Relaxed crystal structures

CuCrO4 (P-1), relaxed in r2SCAN+U:
{"group": "P-1", "cell": {"a": 5.143, "b": 5.212, "c": 6.357, "alpha": 83.42, "beta": 65.72, "gamma": 74.55}, "sites": [["Cu", "2i", -0.0028, 0.2301, 0.34], ["Cr", "2i", 0.3706, 0.1932, 0.7779], ["O", "2i", 0.2509, 0.8792, 0.3524], ["O", "2i", 0.2301, 0.407, 0.6183], ["O", "2i", 0.2693, 0.9254, 0.797], ["O", "2i", 0.2603, 0.3104, 0.0364]]}

AgCrO4 (P-1), relaxed in r2SCAN+U:
{"group": "P-1", "cell": {"a": 5.243, "b": 5.607, "c": 6.458, "alpha": 85.51, "beta": 67.3, "gamma": 75.06}, "sites": [["Ag", "2i", 0.0069, 0.2483, 0.3383], ["Cr", "2i", 0.3781, 0.2016, 0.7754], ["O", "2i", 0.2542, 0.8801, 0.3479], ["O", "2i", 0.2514, 0.3878, 0.6069], ["O", "2i", 0.2716, 0.9558, 0.8059], ["O", "2i", 0.2739, 0.3367, 0.021]]}

AgCrO4 (P-1), relaxed in r2SCANh:
{"group": "P-1", "cell": {"a": 5.244, "b": 5.624, "c": 6.45, "alpha": 85.03, "beta": 67.4, "gamma": 74.49}, "sites": [["Ag", "2i", 0.0056, 0.2456, 0.3398], ["Cr", "2i", 0.3776, 0.2014, 0.7754], ["O", "2i", 0.2569, 0.8766, 0.3443], ["O", "2i", 0.2476, 0.3884, 0.6091], ["O", "2i", 0.2762, 0.9568, 0.8027], ["O", "2i", 0.2727, 0.3301, 0.0212]]}

AuCrO4 (P-1), relaxed in r2SCAN+U:
{"group": "P-1", "cell": {"a": 4.748, "b": 4.707, "c": 6.346, "alpha": 86.43, "beta": 76.76, "gamma": 86.04}, "sites": [["Au", "2i", -0.0106, 0.264, 0.3414], ["Cr", "2i", 0.4738, 0.2505, 0.8509], ["O", "2i", 0.2528, 0.9189, 0.3833], ["O", "2i", 0.2995, 0.418, 0.6662], ["O", "2i", 0.2829, 0.9737, 0.9402], ["O", "2i", 0.2717, 0.4568, 0.104]]}

AuTaO4 (P-1), relaxed in r2SCAN+U:
{"group": "P-1", "cell": {"a": 5.028, "b": 5.09, "c": 6.368, "alpha": 84.25, "beta": 76.8, "gamma": 84.28}, "sites": [["Au", "2i", 0.0073, 0.2563, 0.3501], ["Ta", "2i", 0.4769, 0.2511, 0.8498], ["O", "2i", 0.2491, 0.9195, 0.3955], ["O", "2i", 0.2546, 0.4412, 0.6804], ["O", "2i", 0.2888, 0.9529, 0.9437], ["O", "2i", 0.2859, 0.4347, 0.1223]]}
